Relaxed structures: P4/nmm WO3(001) on R-3m Bi2Te3(0001)

3 cells of WO3(001) on 5 of Bi2Te3(0001), with [110] along [10-10]; the film is strained by +1.5% and −2.4% in the plane and +0.5% along its normal. The learned potential PET-MAD placed the film on the substrate, for up to three pairs of terminations. DFT then relaxed up to 6 Å on each side of the interface, with the rest of the substrate held and the rest of the film rigid, and the same atoms of each slab alone.

The strained slab of P4/nmm WO3(001) alone (108 O and 36 W atoms), relaxed in r2SCAN+rVV10:
144
Lattice="0 7.6092 0 -10.983 -3.8046 0 0 0 38.4" pbc="T T F"
O -9.489 -3.243 7.279
O -5.824 0.725 7.289
O -2.173 4.366 7.277
W -5.814 0.827 8.972
W -9.496 4.267 8.963
W -2.177 4.267 8.96
O -3.949 0.504 9.221
O -7.707 0.802 9.224
O -0.38 0.795 9.219
O -9.632 2.462 9.239
O -2.305 2.46 9.236
O -5.68 2.632 9.248
O -7.603 4.293 9.214
O -0.286 4.304 9.212
O -4.042 4.59 9.219
O -9.336 -1.285 9.334
O -5.974 -1.231 9.343
O -2.019 6.325 9.33
W -9.475 0.48 9.69
W -2.152 0.481 9.689
W -5.837 4.611 9.694
O -9.486 -3.213 11.28
O -5.822 0.648 11.287
O -2.165 4.395 11.28
O -9.488 0.571 11.414
O -2.161 0.571 11.414
O -5.83 4.492 11.417
W -5.827 0.507 13.03
W -9.488 4.309 13.026
W -2.166 4.309 13.025
O -5.837 -1.261 13.297
O -7.655 0.728 13.331
O -3.995 0.708 13.333
O -0.333 0.728 13.331
O -9.498 2.543 13.297
O -2.176 2.543 13.297
O -7.656 4.512 13.333
O -3.994 4.533 13.331
O -0.334 4.512 13.333
O -9.474 -1.26 13.359
O -5.813 2.545 13.359
O -2.152 6.35 13.359
W -9.487 0.504 13.607
W -2.165 0.504 13.607
W -5.826 4.308 13.607
O -9.484 -3.192 15.239
O -5.823 0.613 15.239
O -2.162 4.417 15.239
O -9.486 0.611 15.359
O -2.164 0.611 15.359
O -5.825 4.415 15.359
W -5.827 0.504 16.99
W -9.488 4.308 16.99
W -2.166 4.308 16.99
O -5.837 -1.261 17.236
O -9.498 2.543 17.236
O -2.176 2.543 17.236
O -9.474 -1.26 17.298
O -7.655 0.728 17.27
O -3.995 0.708 17.272
O -0.333 0.728 17.27
O -5.813 2.545 17.298
O -7.656 4.512 17.272
O -3.994 4.533 17.27
O -0.334 4.512 17.272
O -2.152 6.35 17.298
W -9.487 0.504 17.546
W -2.165 0.504 17.546
W -5.826 4.308 17.546
O -9.484 -3.192 19.178
O -5.823 0.613 19.178
O -2.162 4.417 19.178
O -9.486 0.611 19.298
O -2.164 0.611 19.298
O -5.825 4.415 19.298
W -5.827 0.504 20.929
W -9.488 4.308 20.929
W -2.166 4.308 20.929
O -9.474 -1.26 21.237
O -5.837 -1.261 21.175
O -7.655 0.728 21.209
O -3.995 0.708 21.211
O -0.333 0.728 21.209
O -9.498 2.543 21.175
O -5.813 2.545 21.237
O -2.176 2.543 21.175
O -7.656 4.512 21.211
O -3.994 4.533 21.209
O -0.334 4.512 21.211
O -2.152 6.35 21.237
W -9.487 0.504 21.485
W -2.165 0.504 21.485
W -5.826 4.308 21.485
O -9.484 -3.192 23.117
O -5.823 0.613 23.117
O -2.162 4.417 23.117
O -9.486 0.611 23.237
O -2.164 0.611 23.237
O -5.825 4.415 23.237
W -5.827 0.504 24.868
W -9.488 4.308 24.868
W -2.166 4.308 24.868
O -5.837 -1.261 25.114
O -7.655 0.728 25.148
O -0.333 0.728 25.148
O -9.498 2.543 25.114
O -2.176 2.543 25.114
O -3.994 4.533 25.148
O -9.474 -1.26 25.176
O -3.995 0.708 25.15
O -5.813 2.545 25.176
O -7.656 4.512 25.15
O -0.334 4.512 25.15
O -2.152 6.35 25.176
W -9.487 0.504 25.424
W -2.165 0.504 25.424
W -5.826 4.308 25.424
O -9.485 -3.183 27.053
O -5.824 0.621 27.053
O -2.163 4.426 27.053
O -9.486 0.618 27.175
O -2.164 0.618 27.175
O -5.825 4.422 27.175
W -9.486 -3.252 28.773
W -5.825 0.552 28.773
W -2.164 4.357 28.773
O -5.853 -1.211 29.147
O -9.514 2.594 29.147
O -2.192 2.594 29.147
O -9.454 -1.272 29.221
O -5.793 2.532 29.221
O -2.132 6.337 29.221
O -7.605 0.745 29.26
O -4.043 0.685 29.266
O -0.283 0.745 29.26
O -7.704 4.489 29.266
O -3.944 4.549 29.26
O -0.382 4.489 29.266
W -9.482 0.535 29.507
W -2.16 0.535 29.507
W -5.821 4.34 29.507
O -9.482 0.626 31.193
O -2.16 0.626 31.193
O -5.821 4.431 31.193
